Relaxed point defects in In4As3P (P-43m)

Each is one defect in a periodic cell, named by the atoms that it adds and removes. Nearby atoms may have rearranged, and its site needn't be the most stable one. Unless it was free, the lattice is the bulk crystal's, which may come from another functional.

One interstitial Cl atom (As24ClIn32P8), relaxed in r2SCAN+rVV10 with the lattice free:
65
Lattice="12.1706 0.061 -0.0609 0.0609 12.1262 -0.0382 -0.0609 -0.0382 12.1262" pbc="T T T"
As 9.157 9.126 -0.042
P 0.062 12.098 -0.034
Cl 0.087 5.015 1.013
In 4.587 4.586 1.442
In 7.573 7.577 1.41
In 1.764 7.809 1.431
In 10.722 10.687 1.404
In 1.463 1.501 1.467
In 7.518 1.457 1.452
In 4.698 10.712 1.462
In 10.108 4.05 1.978
As 3.016 0.014 3.005
As 6.065 3.037 2.991
As 3.024 6.065 2.97
As 0.045 9.07 2.976
As 6.101 9.089 2.988
As 9.144 12.118 2.962
As 9.036 6.12 3.065
As 12.119 2.86 3.168
In 4.569 1.49 4.538
In 1.463 4.561 4.527
In 4.585 7.537 4.507
In 10.738 7.575 4.482
In 1.536 10.629 4.505
In 7.61 10.62 4.51
In 7.518 4.576 4.571
In 10.597 1.353 4.675
As 3.016 3.023 6.013
As 9.083 3.027 6.036
P 6.08 6.082 6.015
As 3.071 9.099 5.994
As 9.176 9.09 5.981
P 6.122 12.126 5.99
P 0.001 6.023 6.056
P 0.058 12.011 6.105
In 4.637 4.527 7.442
In 1.475 1.484 7.525
In 7.549 1.48 7.534
In 10.661 4.585 7.468
In 1.52 7.56 7.469
In 7.611 7.562 7.468
In 4.62 10.64 7.475
In 10.699 10.612 7.504
As 3.185 6.115 8.906
As 9.096 6.032 9.028
As 6.138 9.116 9
As 9.176 12.135 9.025
As 3.011 -0.004 9.055
As -0.016 3.014 9.084
As 6.04 3.002 9.065
As 0.037 9.032 9.084
In 1.703 4.559 10.345
In 4.647 7.579 10.537
In 10.573 7.626 10.49
In 4.524 1.483 10.617
In 10.677 1.508 10.579
In 7.512 4.58 10.577
In 1.52 10.647 10.556
In 7.611 10.648 10.554
P 0.467 6.459 11.657
As 8.975 2.924 12.034
As 3.185 9.21 12
P 6.08 12.101 12.034
As 2.963 3.02 12.089
P 6.026 6.041 12.075
